Relaxed surfaces of La2IrTa3O12 (P21)

Miller indices refer to the conventional cell with roughly a = 5.5 Å, b = 11.1 Å, c = 7.7 Å, beta = 90.2°. A slab's termination, or an adsorbate's site, needn't be the most stable one. Unless it was free, the lattice is the bulk crystal's, which may come from another functional.

A (001) slab (4 Ir, 8 La, 48 O and 12 Ta atoms), relaxed in r2SCAN:
72
Lattice="5.4777 0 0 0 11.1316 0 0 0 31.1215" pbc="T T F"
O 0.938 9.535 7.848
O 0.382 1.374 7.858
La 4.544 10.476 7.899
O 3.416 8.587 9.148
O 2.371 3.045 9.268
O 2.665 0.285 9.415
Ta 1.13 1.565 9.492
O 2.939 5.774 9.557
Ir 1.665 9.613 9.724
O 5.318 5.331 10.036
Ta 4.322 7.173 9.968
Ta 3.805 4.042 10.091
O 0.599 7.881 10.103
O 0.11 10.949 10.073
O 4.983 2.531 10.21
La 3.848 0.471 11.65
La 1.52 6.118 11.646
O 1.638 1.608 11.687
O 2.274 9.734 11.741
O 3.194 4.209 11.799
O 3.821 7.214 11.753
O 0.604 7.959 13.165
O 4.828 2.372 13.25
O 5.424 5.384 13.339
O 0.109 10.87 13.308
Ta 1.094 1.665 13.51
Ta 1.619 9.603 13.533
Ir 3.833 4.109 13.723
Ta 4.392 7.11 13.828
O 2.613 0.25 13.877
O 2.817 5.933 13.946
O 2.092 3.129 14.091
O 3.411 8.744 14.072
O 1.136 9.566 15.447
O 0.552 1.346 15.533
La 1.188 5.015 15.555
O 4.985 6.911 15.588
La 4.349 10.58 15.566
O 4.401 4 15.675
O 2.126 3.178 17.049
O 3.445 8.695 17.031
O 2.72 0.367 17.175
O 2.924 5.816 17.244
Ta 1.145 1.544 17.294
Ir 1.704 9.675 17.399
Ta 3.918 4.037 17.589
Ta 4.443 7.231 17.612
O 5.428 5.304 17.814
O 0.113 10.949 17.782
O 0.709 7.938 17.871
O 4.933 2.393 17.957
O 2.343 9.775 19.323
O 1.716 1.648 19.369
O 3.263 4.168 19.381
O 3.899 7.174 19.434
La 4.017 0.552 19.475
La 1.689 6.037 19.472
O 0.554 8.097 20.911
O 4.937 2.315 21.019
O 5.427 5.383 21.048
Ta 1.732 9.608 21.03
O 0.219 10.897 21.085
Ta 1.215 1.607 21.154
Ir 3.872 4.047 21.397
O 2.598 0.208 21.565
Ta 4.407 7.131 21.629
O 2.872 5.851 21.706
O 3.166 8.611 21.854
O 2.121 3.021 21.973
La 0.993 4.91 23.222
O 4.599 3.969 23.274
O 5.155 6.94 23.264

A (001) slab (4 Ir, 8 La, 48 O and 12 Ta atoms), relaxed in r2SCAN:
72
Lattice="5.4777 0 0 0 11.1316 0 0 0 30.9613" pbc="T T F"
La 3.664 0.492 7.936
O 1.688 1.631 7.877
O 2.354 9.8 7.892
O 0.337 8.123 9.121
O 4.744 2.377 9.287
O 5.322 5.418 9.442
O 0.052 10.903 9.38
Ta 1.022 1.665 9.624
Ta 1.56 9.54 9.58
Ir 3.785 4.142 9.853
O 2.558 0.244 10.015
O 2.843 5.94 9.966
Ta 4.437 7.079 9.982
O 2.053 3.121 10.204
O 3.276 8.646 10.159
La 1.22 4.991 11.534
O 1.09 9.545 11.534
O 0.484 1.339 11.639
La 4.317 10.529 11.639
O 4.383 3.952 11.714
O 5.057 6.942 11.704
O 2.68 0.341 13.229
O 2.098 3.16 13.162
O 3.397 8.666 13.187
O 2.914 5.803 13.282
Ta 1.102 1.503 13.414
Ir 1.656 9.662 13.518
Ta 3.888 3.997 13.66
Ta 4.426 7.204 13.668
O 5.404 5.274 13.848
O 0.038 10.913 13.833
O 4.869 2.374 14.011
O 0.674 7.92 13.979
O 1.601 1.539 15.44
La 3.869 0.461 15.485
O 3.301 4.205 15.463
La 1.638 6.027 15.476
O 3.906 7.104 15.521
O 2.206 9.771 15.499
O 4.834 2.354 16.982
O 0.639 7.94 16.951
O 5.469 5.347 17.129
O 0.104 10.84 17.113
Ta 1.082 1.638 17.293
Ta 1.62 9.562 17.302
Ir 3.851 4.096 17.444
Ta 4.406 7.069 17.548
O 2.593 0.237 17.68
O 2.827 5.907 17.733
O 2.11 3.1 17.775
O 3.409 8.725 17.8
O 1.124 9.518 19.248
O 0.451 1.377 19.257
La 1.19 4.963 19.322
O 5.023 6.905 19.322
O 4.418 3.979 19.427
La 4.287 10.557 19.428
O 2.232 3.08 20.802
O 3.454 8.687 20.758
O 2.95 5.81 20.947
O 2.665 0.374 20.996
Ta 1.07 1.513 20.98
Ir 1.722 9.708 21.108
Ta 4.486 7.231 21.338
Ta 3.948 3.974 21.381
O 0.185 10.983 21.519
O 5.455 5.338 21.581
O 0.764 7.942 21.674
O 5.17 2.557 21.841
La 1.843 6.058 23.025
O 3.154 4.234 23.069
O 3.82 7.197 23.085

A (120) slab (6 Ir, 12 La, 72 O and 18 Ta atoms), relaxed in r2SCAN with the first 38 atoms held:
108
Lattice="7.6659 0 0 -0.0423 15.6184 0 0 0 26.9261" pbc="T T F"
O 2.257 5.659 11.298
O 1.497 11.91 11.724
O 6.099 11.924 11.797
O 3.769 10.303 11.857
O -0.007 14.283 11.923
La 0.045 1.208 12.071
Ta 5.757 13.722 12.081
Ta 1.868 13.759 12.208
Ir 5.732 10.005 12.319
Ta 1.939 10.053 12.428
O 3.802 13.415 12.509
O 5.426 7.976 12.613
O 2.159 8.066 12.606
O 2.219 0.13 12.65
O 5.486 0.125 12.739
O 6.127 3.147 12.694
O 1.525 3.22 12.706
O 0.049 9.742 12.775
La 3.767 6.31 13.301
La 7.599 7.414 13.7
O 1.594 13.476 14.143
O 3.822 3.955 14.185
O 6.03 5.59 14.221
O 6.006 13.618 14.164
O 2.343 10.526 14.263
O 5.366 10.555 14.259
O 7.596 0.321 14.413
O 1.617 5.613 14.362
Ta 1.867 3.533 14.499
Ta 5.755 3.66 14.534
Ir 1.871 15.487 14.683
Ta 5.664 15.597 14.729
La 3.857 12.568 14.877
O 3.833 15.03 14.989
O 7.631 3.383 15.063
O 2.278 1.817 15.202
O 5.302 1.821 15.173
O 1.518 8.068 15.628
O 7.656 2.402 7.745
O 1.688 0.109 7.834
O 3.794 13.95 8.133
O 6.019 0.073 8.154
O 3.85 1.783 8.302
Ta 5.867 1.849 8.405
Ta 1.884 1.929 8.378
La 0.032 5.141 8.393
O 2.062 3.892 8.628
Ir 5.732 13.739 8.565
Ta 2.016 13.872 8.595
O 5.549 11.753 8.672
O 2.1 11.927 8.728
O 1.441 6.938 8.801
O 0.066 13.521 8.758
O 5.6 3.869 8.883
O 6.157 6.85 8.867
La 3.82 10.411 9.516
La 7.609 11.294 9.77
O 1.63 1.659 10.207
O 3.806 7.868 10.187
O 6.069 1.743 10.282
O 6.033 9.458 10.288
O 1.624 9.478 10.409
O 2.307 14.424 10.382
O 5.308 14.477 10.359
Ta 1.88 7.396 10.513
Ta 5.767 7.53 10.527
O 7.588 4.135 10.555
Ir 1.901 3.71 10.753
Ta 5.656 3.906 10.837
O 3.87 3.174 11.033
La 3.876 0.773 11.061
O 7.629 7.262 11.148
O 5.246 5.66 11.28
O 3.788 6.422 15.748
O 6.164 8.052 15.705
O 0.026 10.466 15.844
Ta 5.812 9.818 15.991
La 0.086 12.932 15.969
Ta 1.904 9.848 16.177
Ir 5.754 6.138 16.257
O 3.867 9.531 16.345
O 2.172 4.178 16.541
Ta 1.973 6.223 16.451
O 5.457 4.094 16.552
O 2.234 11.908 16.604
O 5.451 12.124 16.586
O 1.516 14.958 16.613
O 6.159 14.972 16.571
O 0.068 5.782 16.785
La 3.77 2.434 17.211
La 7.628 3.464 17.513
O 5.926 9.977 17.991
O 2.375 6.787 18.136
O 5.333 6.874 18.056
O 1.817 9.875 18.052
O 3.85 0.194 18.227
O 5.92 1.822 18.249
O 1.729 1.804 18.325
O 7.592 12.189 18.344
Ta 5.82 15.493 18.334
Ta 5.649 11.921 18.439
Ta 1.819 15.432 18.366
La 4.036 8.411 18.616
Ir 1.971 11.921 18.579
O 3.921 11.423 19.038
O 7.599 15.46 18.968
O 5.435 13.755 19.074
O 2.112 13.795 19.255

A (101) slab (6 Ir, 12 La, 72 O and 18 Ta atoms), relaxed in r2SCAN:
108
Lattice="9.4047 0 0 0 11.1316 0 0 0 30.8395" pbc="T T F"
O 0.109 5.367 8.109
O 9.236 2.473 8.582
Ir 9.296 6.956 9.131
O 1.677 7.618 9.183
Ta 8.673 4.052 9.28
O 8.17 8.433 9.332
O 7.487 5.78 9.513
O 7.538 0.249 9.785
O 2.872 5.209 9.948
O 6.967 3.222 9.999
La 0.507 0.677 10.066
La 5.33 5.06 10.11
O 5.389 9.498 10.1
O 2.257 2.289 10.266
Ta 7.133 9.509 10.614
O 4.99 1.314 10.691
O 0.25 4.215 10.833
Ta 2.54 7.003 10.845
Ta 6.774 1.52 11.049
O 4.395 6.99 11.222
Ta 2.222 3.779 11.252
O 9.136 9.807 11.377
O 2.253 8.705 11.738
O 8.696 1.612 11.791
La 4.141 10.597 11.809
O 4.073 3.926 11.92
O 6.989 8.069 11.853
La 8.549 6.233 12.034
O 6.594 10.871 12.14
O 1.803 0.196 12.21
O 1.726 5.962 12.185
O 6.4 5.218 12.282
O 6.258 2.405 12.874
Ir 5.626 7.052 12.94
Ta 0.861 9.634 12.872
O 1.557 3.23 12.957
Ir 0.607 1.456 13.39
Ta 5.372 3.986 13.483
O 4.754 8.78 13.537
O 0.054 7.977 13.566
O 4.451 5.759 14.071
O 9.167 10.781 14.053
O 4.414 0.28 14.199
O 9.069 5.317 14.277
O 2.211 9.596 14.436
La 6.943 0.555 14.482
La 2.148 5.094 14.534
O 6.952 7.115 14.492
O 8.723 2.435 14.619
O 3.962 3.201 14.589
O 1.889 1.339 14.967
O 6.546 4.219 14.987
Ta 4.035 9.482 15.14
Ta 8.764 7.111 15.28
Ta 3.699 1.545 15.559
Ta 8.428 3.917 15.699
O 1.169 6.905 15.872
O 5.917 9.785 15.853
O 3.74 8.001 16.22
O 5.511 1.549 16.347
O 8.501 8.767 16.25
La 0.91 10.66 16.305
O 0.848 4.03 16.403
La 5.52 6.121 16.358
O 8.049 5.846 16.64
O 3.394 10.883 16.562
O 8.011 0.193 16.768
O 3.296 5.215 16.786
O 3.004 2.411 17.274
O 7.708 3.214 17.303
Ir 2.451 7.022 17.45
Ta 7.091 9.552 17.357
Ir 6.837 1.486 17.9
O 1.502 8.796 17.883
Ta 2.197 4.068 17.967
O 6.205 7.971 17.966
O 1.256 5.762 18.629
O 6.063 10.784 18.557
O 1.332 0.396 18.655
O 5.869 5.305 18.699
La 3.914 0.667 18.805
O 8.39 9.492 18.919
O 5.474 2.503 18.987
La 8.322 5.031 19.03
O 3.767 7.178 19.049
O 0.805 3.14 19.102
O 3.327 4.241 19.462
O 8.068 1.425 19.617
Ta 0.836 9.345 19.587
Ta 5.689 7.086 19.791
Ta 0.518 1.437 19.995
O 2.808 9.781 20.006
O 7.473 6.88 20.149
Ta 5.33 3.943 20.225
O 0.802 7.855 20.574
O 7.074 3.932 20.739
La 7.133 10.626 20.73
La 2.551 6.243 20.774
O 5.496 8.788 20.84
O 0.186 10.775 20.892
O 4.925 5.814 21.055
O 4.976 0.214 21.326
O 4.293 2.867 21.507
Ta 3.79 9.618 21.559
Ir 3.167 1.39 21.708
O 1.381 2.053 21.657
O 3.227 8.039 22.257
O 2.949 10.933 22.73

A (130) slab (8 Ir, 16 La, 96 O and 24 Ta atoms), relaxed in r2SCAN with the first 62 atoms held:
144
Lattice="7.6659 0 0 -0.0635 19.8485 0 0 0 28.0105" pbc="T T F"
O 1.497 11.827 11.747
O 5.426 7.795 11.845
O 6.099 11.826 11.821
O 2.159 7.884 11.856
La 3.836 16.387 11.896
Ir 5.732 9.842 11.956
Ta 1.939 9.868 12.072
O 7.532 19.783 12.104
La 3.767 6.026 12.192
Ir 1.85 19.288 12.28
Ta 5.643 19.386 12.347
O 0.049 9.495 12.351
O -0.007 14.115 12.409
Ta 5.757 13.533 12.453
O 3.812 18.779 12.49
O 3.822 3.544 12.596
Ta 1.868 13.545 12.585
Ta 1.867 3.067 12.82
La 7.599 7.03 12.8
O 3.802 13.148 12.813
Ta 5.755 3.185 12.88
O 6.03 5.14 12.952
O 5.302 1.256 13.145
O 1.617 5.135 13.095
La 0.003 16.58 13.054
O 2.278 1.247 13.172
O 7.631 2.81 13.344
O 2.177 15.409 13.41
O 5.443 15.386 13.497
O 2.343 9.971 13.964
O 5.366 10 13.966
O 6.085 18.358 14.046
O 1.482 18.427 14.073
O 1.594 12.887 14.427
O 6.006 13.021 14.475
O 3.791 5.69 14.634
O 1.518 7.292 14.819
O 2.18 3.349 14.928
O 5.447 3.26 14.917
O 6.12 7.291 14.893
Ir 5.753 5.307 15.028
La 3.857 11.852 14.968
Ta 1.96 5.333 15.144
O 7.553 15.248 15.176
La 3.788 1.491 15.264
O 0.07 4.96 15.423
Ir 1.871 14.753 15.352
Ta 5.664 14.851 15.419
Ta 5.778 8.998 15.526
O 0.014 9.579 15.481
O 3.833 14.244 15.562
Ta 1.889 9.01 15.657
O 3.779 18.857 15.668
La 7.62 2.495 15.872
O 3.823 8.613 15.885
Ta 1.825 18.381 15.892
O 6.051 0.605 16.024
Ta 5.713 18.498 15.952
La 0.024 12.044 16.126
O 1.638 0.6 16.167
O 2.236 16.56 16.244
O 5.26 16.57 16.217
O 1.497 7.662 7.838
O 2.316 19.106 7.933
O 5.271 19.097 7.971
O 6.005 2.337 8.374
O 1.771 2.226 8.501
O 3.828 14.556 8.623
O 1.607 16.211 8.595
La 3.847 0.982 8.719
O 2.089 12.427 8.738
O 6.016 16.265 8.751
O 5.529 12.329 8.881
Ir 5.759 14.338 8.938
Ta 2.034 14.385 9.035
O 0.052 13.986 9.113
O 0.011 4.365 9.175
O 3.914 3.665 9.327
Ta 5.861 3.911 9.341
Ir 1.965 4.004 9.316
La 3.822 10.87 9.257
Ta 1.901 17.991 9.298
Ta 5.726 17.998 9.349
O 3.898 8.233 9.357
O -0.019 18.53 9.352
Ta 1.88 7.687 9.535
La 0.126 1.06 9.695
La -0.031 11.64 9.673
O 5.399 5.915 9.753
O 6.058 9.753 9.839
O 3.794 17.555 9.797
Ta 5.712 7.779 9.974
O 1.665 9.725 10.013
O 2.335 5.884 10.107
O 7.606 7.48 10.185
O 2.24 0.002 10.389
O 5.471 0.052 10.475
O 5.35 14.455 10.847
O 2.296 14.492 10.909
O 6.14 3.046 11.021
O 1.565 3.153 10.997
O 1.596 17.467 11.387
O 5.978 17.515 11.492
O 3.785 10.283 11.596
O 2.201 10.841 16.52
O 7.601 18.117 16.456
O 5.488 10.861 16.577
O 5.394 5.369 16.997
O 2.375 5.471 17.052
O 6.131 13.866 17.138
O 1.528 13.875 17.171
O 6.026 8.523 17.528
O 1.643 8.547 17.566
O 1.563 2.732 17.963
O 5.458 18.508 18.032
O 2.121 18.633 18.01
Ta 1.945 0.806 18.093
O 3.811 1.002 18.116
O -0.014 10.988 18.197
La 3.886 7.572 18.252
La 3.754 16.753 18.294
Ir 5.824 0.73 18.418
O 6.036 2.729 18.367
Ir 1.972 10.535 18.468
Ta 5.68 4.556 18.616
Ta 1.977 4.669 18.686
Ta 5.793 10.453 18.651
O 0.01 4.869 18.848
O 3.899 9.898 18.785
La 7.571 17.667 18.832
O 0.247 0.342 18.903
O 3.813 14.376 18.933
Ta 1.819 13.986 18.968
Ta 5.819 14.021 18.966
O 3.76 4.185 19.14
La 7.544 7.527 19.128
O 1.69 15.94 19.291
O 5.886 15.951 19.259
O 5.439 12.188 19.416
O 2.081 6.338 19.548
O 5.53 6.297 19.527
O 2.162 12.169 19.491
O 7.614 13.878 19.573
O 6.411 9.329 19.989

A (100) slab (4 Ir, 8 La, 48 O and 12 Ta atoms), relaxed in r2SCAN:
72
Lattice="7.6659 0 0 0 11.1316 0 0 0 28.8074" pbc="T T F"
La 3.921 5.209 8.183
O 5.968 5.179 9.045
O 1.81 5.285 9.11
O 3.685 7.11 9.332
O 1.499 2.263 9.667
O 6.245 2.3 9.681
O 3.857 3.918 10.042
Ir 5.689 7.066 10.035
Ta 1.896 6.983 10.259
O 0.019 7.115 10.4
Ta 5.893 3.852 10.543
Ta 1.898 3.747 10.576
La 0.019 0.643 10.711
O 5.474 8.801 10.869
O 2.217 8.719 10.952
O 0.055 4.236 11.115
O 5.469 5.776 11.518
O 2.207 5.91 11.705
O 2.142 0.24 11.765
O 5.544 0.313 11.829
O 0.013 9.79 12.186
O 2.334 3.215 12.333
O 5.341 3.227 12.328
Ta 1.937 9.645 12.637
Ta 5.735 9.562 12.576
O 7.609 1.627 12.839
La 7.562 6.155 12.936
O 3.827 9.564 13.2
Ir 1.917 1.494 13.385
Ta 5.681 1.569 13.358
La 3.824 5.001 13.35
O 1.503 7.978 13.702
O 6.084 8.069 13.675
O 3.867 1.38 13.903
O 1.648 10.783 14.32
O 6.031 10.899 14.294
O 6.039 5.217 14.487
O 1.656 5.334 14.514
O 3.821 6.946 14.905
O 6.184 2.412 15.105
O 1.603 2.503 15.132
Ta 2.006 7.135 15.449
Ir 5.771 7.06 15.423
La 3.863 10.567 15.457
O 3.861 3.998 15.607
La 0.125 0.59 15.872
O 0.078 7.192 15.968
Ta 1.952 3.996 16.231
Ta 5.75 4.079 16.171
O 2.346 8.792 16.479
O 5.353 8.781 16.475
O 0.008 4.224 16.622
O 5.545 5.806 17.043
O 2.143 5.879 16.978
O 5.48 0.344 17.102
O 2.218 0.21 17.289
O 7.632 9.802 17.693
O 2.213 3.235 17.938
O 5.47 3.153 17.855
La 0.002 6.209 18.097
Ta 5.789 9.313 18.231
Ta 1.794 9.418 18.265
O 0.002 1.55 18.407
Ta 5.791 1.417 18.548
Ir 1.998 1.5 18.773
O 3.83 9.484 18.765
O 6.188 7.829 19.14
O 1.442 7.866 19.127
O 4.002 1.544 19.475
O 5.877 10.851 19.697
O 1.719 10.745 19.763
La 3.766 10.775 20.625

A (110) slab (6 Ir, 12 La, 72 O and 18 Ta atoms), relaxed in r2SCAN with the first 44 atoms held:
108
Lattice="7.6659 0 0 -0.0212 12.4064 0 0 0 30.4161" pbc="T T F"
La 3.878 0.276 12.262
O 2.343 10.551 12.321
O 5.366 10.577 12.308
La 3.767 6.246 12.735
La 7.599 7.42 12.766
O 1.525 3.126 13.143
La 0.045 1.017 13.173
O 6.127 3.053 13.154
O 6.03 5.853 13.835
O 0.014 10.962 13.833
O 1.617 5.919 13.961
O 2.219 0.176 14.062
O 5.486 0.199 14.148
Ta 5.778 10.479 14.16
O 3.822 4.289 14.315
Ta 1.889 10.554 14.268
O 1.518 8.647 14.391
O 6.12 8.683 14.456
Ta 1.867 3.987 14.746
Ta 5.755 4.119 14.74
O 3.823 10.322 14.662
O 3.791 7.163 15.023
O 7.631 4.023 15.329
Ir 5.753 7.026 15.555
Ta 1.96 7.106 15.643
O 7.596 0.911 15.676
O 5.302 2.574 15.925
O 2.278 2.58 15.953
Ir 1.913 0.567 16.074
Ta 5.706 0.686 16.083
O 0.07 6.92 16.07
O 1.615 10.895 16.194
O 6.027 11.035 16.169
O 2.18 5.276 16.438
O 3.875 0.23 16.508
O 5.447 5.193 16.472
O 2.364 8.132 17.236
O 5.388 8.158 17.223
La 3.878 10.264 17.177
La 3.788 3.828 17.65
La 7.62 5.001 17.681
O 6.148 0.634 18.069
O 1.546 0.707 18.058
La 0.045 11.004 18.087
O 1.486 5.495 8.232
La 3.864 8.857 8.213
O 6.185 5.431 8.319
La 0.04 3.667 8.452
O 0.004 0.919 8.619
O 6.015 8.329 8.877
O 2.092 2.595 9.025
O 1.784 8.357 9.018
O 3.851 0.469 9.278
O 5.612 2.628 9.287
O 3.861 6.774 9.302
Ta 5.869 0.6 9.412
Ta 1.886 0.665 9.402
O 1.655 11.174 9.441
O 5.982 11.208 9.638
Ta 1.915 6.422 9.737
Ta 5.854 6.58 9.716
O 3.769 9.732 10.175
O 0.022 6.485 10.39
Ir 5.728 9.494 10.628
Ta 1.83 9.559 10.722
O 7.605 3.348 10.808
O 2.312 5.003 10.987
O 5.294 5.037 11.018
Ir 1.919 3.003 11.125
O 0.009 9.406 11.103
O 1.637 0.903 11.232
O 6.068 0.984 11.238
Ta 5.674 3.23 11.186
O 3.886 2.592 11.529
O 5.469 7.64 11.523
O 2.157 7.767 11.509
O 6.049 3.37 18.64
O 1.631 3.508 18.826
O 0.037 8.556 18.751
O 2.217 10.152 19.049
O 5.466 10.251 18.973
Ta 5.826 7.988 19.085
O 3.806 1.882 19.195
O 1.524 6.218 19.28
O 6.15 6.201 19.277
Ta 1.9 8.079 19.275
O 3.874 7.834 19.521
Ta 1.889 1.608 19.706
Ta 5.682 1.726 19.7
O 3.825 4.729 19.87
O 7.604 1.682 20.267
Ir 5.764 4.582 20.404
Ta 2.055 4.741 20.609
O 5.408 0.089 20.743
O 7.607 10.84 20.688
O 2.169 0.141 20.812
Ta 5.677 10.621 20.804
O 0.07 4.625 20.944
O 5.976 8.628 20.965
Ir 1.996 10.591 20.976
O 1.818 8.499 21.108
O 5.426 2.777 21.4
O 2.046 2.911 21.358
O 3.961 10.249 21.609
O 5.377 5.787 21.932
La 4.05 7.445 22.008
O 2.394 5.75 22.091
La 7.515 2.898 22.248

A (103) slab (10 Ir, 20 La, 120 O and 30 Ta atoms), relaxed in r2SCAN:
180
Lattice="11.1316 0 0 0 18.1065 0 0 0 28.2222" pbc="T T F"
O 5.42 13.704 7.535
O 6.992 7.19 8.074
O 9.434 16.518 8.057
O 5.197 11.395 8.206
O 1.437 16.984 8.321
O 3.978 7.866 8.385
O 2.332 11.938 8.421
Ir 6.783 12.746 8.36
O 8.402 13.796 8.352
Ta 3.903 12.84 8.599
O 3.098 14.628 8.647
La 5.76 9.19 8.703
O 0.213 14.293 8.72
La 10.743 0.082 8.843
O 5.093 5.283 8.911
O 1.99 5.8 9.131
Ta 9.512 15.073 9.206
Ta 1.606 15.492 9.441
Ta 6.8 6.137 9.566
Ta 3.562 6.517 9.608
O 9.913 3.119 10.115
O 8.687 6.662 10.127
O 7.15 12.073 10.123
La 0.621 12.234 10.088
La 4.88 3.272 10.224
O 0.07 7.466 10.238
O 10.93 16.298 10.293
O 7.923 9.45 10.385
O 8.142 15.721 10.402
O 5.396 16.426 10.392
O 8.851 0.512 10.472
O 1.796 3.45 10.479
O 5.822 7.375 10.495
O 4.247 12.792 10.461
La 0.175 5.016 10.632
O 10.687 9.935 10.58
O 6.872 4.457 10.673
Ta 9.48 8.314 10.655
Ir 7.17 17.476 10.654
O 5.784 0.914 10.752
Ir 1.325 8.908 10.846
O 9.741 13.589 10.804
O 2.608 16.786 10.77
O 3.276 1.379 10.943
O 0.399 0.971 10.993
O 3.046 7.795 10.981
O 5.264 10.137 11.03
O 1.589 14.232 11.051
La 6.275 14.277 11.092
Ta 4.196 17.765 11.071
O 2.411 10.64 11.203
O 3.968 5.203 11.274
Ta 9.633 1.958 11.531
Ta 7.104 10.793 11.695
Ta 1.698 2.178 11.854
Ta 3.911 11.421 11.953
O 8.101 2.621 12.382
O 8.767 11.531 12.407
O 11.094 3.067 12.517
O 9.518 8.166 12.496
O 5.909 12.163 12.537
La 0.581 17.011 12.472
O 5.254 3.176 12.629
La 4.899 8.111 12.56
O 0.256 12.298 12.579
O 7.114 17.037 12.561
Ta 9.597 13.336 12.651
Ir 7.039 4.298 12.758
O 8.711 5.39 12.842
O 1.412 8.726 12.795
O 7.971 14.35 12.948
O 4.385 17.727 12.906
O 3.267 12.852 13.031
O 9.865 0.529 13.123
O 2.531 3.613 13.089
O 0.321 6.074 13.131
O 6.935 9.553 13.111
Ir 1.501 13.891 13.069
Ta 4.141 4.743 13.201
O 10.772 14.838 13.181
O 5.805 5.911 13.274
O 1.677 0.981 13.433
O 5.357 15.065 13.362
La 6.369 1.197 13.456
O 3.188 6.482 13.529
La 10.699 10.18 13.498
O 4.062 10.265 13.525
O 2.529 15.593 13.502
Ta 9.527 6.674 13.866
Ta 1.534 7.253 14.127
Ta 7.1 15.816 14.096
Ta 3.961 16.395 14.356
O 8.095 7.476 14.72
O 9.628 12.804 14.697
La 5.133 12.889 14.724
O 8.753 16.587 14.694
La 0.803 3.765 14.766
O 7.243 3.982 14.79
O 10.922 8.004 14.86
O 0.24 17.158 14.948
Ta 9.707 0.22 15.021
O 5.206 8.231 15.041
O 8.097 1.35 15.133
O 4.299 4.433 15.1
O 1.369 13.517 15.111
O 5.886 16.995 15.091
Ir 7.067 9.178 15.153
O 8.833 10.218 15.191
O 9.95 5.342 15.316
O 2.405 8.719 15.274
O 6.978 14.343 15.427
O 3.145 17.679 15.38
Ir 1.474 0.665 15.465
O 10.82 1.786 15.593
Ta 4.031 9.733 15.571
O 5.822 10.771 15.643
O 5.528 1.896 15.705
O 1.548 6.032 15.661
O 0.343 10.906 15.685
O 3.952 14.904 15.726
La 10.465 14.958 15.662
O 2.536 2.342 15.84
La 6.147 6.058 15.751
O 3.201 11.538 15.815
Ta 9.477 11.648 16.269
Ta 7.264 2.784 16.368
Ta 1.539 12.276 16.528
Ta 4.067 3.005 16.691
O 9.534 17.866 16.948
O 7.977 12.429 17.019
La 0.709 8.792 17.13
O 5.965 3.992 17.23
Ta 9.761 5.304 17.151
O 7.155 8.837 17.171
O 10.83 12.932 17.193
O 8.612 15.274 17.241
O 8.842 3.583 17.279
O 4.175 9.48 17.418
Ir 6.891 14.161 17.376
O 1.306 0.505 17.549
O 0.218 4.049 17.47
O 8.173 6.283 17.453
Ir 1.604 5.593 17.568
O 5.121 13.134 17.642
Ta 3.914 14.755 17.567
La 5.74 18.053 17.59
O 7.362 1.512 17.744
O 0.256 15.694 17.727
O 3.285 4.451 17.751
O 10.962 6.643 17.83
O 2.577 7.348 17.821
O 9.812 10.277 17.762
O 2.358 13.619 17.837
O 5.365 6.771 17.93
La 10.446 1.69 17.999
O 5.636 15.603 17.984
O 4.347 1.844 18.107
La 6.187 10.835 18.134
O 1.584 10.996 18.099
O 3.121 16.407 18.095
Ta 9.128 16.552 18.614
Ta 1.234 16.932 18.656
Ta 7.172 7.577 18.781
Ta 3.947 7.996 19.017
O 7.556 17.269 19.092
O 10.658 17.786 19.311
La 5.177 4.881 19.379
O 5.779 8.777 19.502
La 0.195 13.879 19.52
O 8.664 8.441 19.575
Ta 9.469 10.229 19.623
O 7.898 11.131 19.802
O 9.544 15.203 19.838
O 7.002 6.085 19.901
O 2.836 9.273 19.87
Ir 1.218 10.323 19.862
O 10.763 11.674 20.016
O 1.426 15.879 20.148
O 3.868 6.551 20.165
O 10.986 9.365 20.687
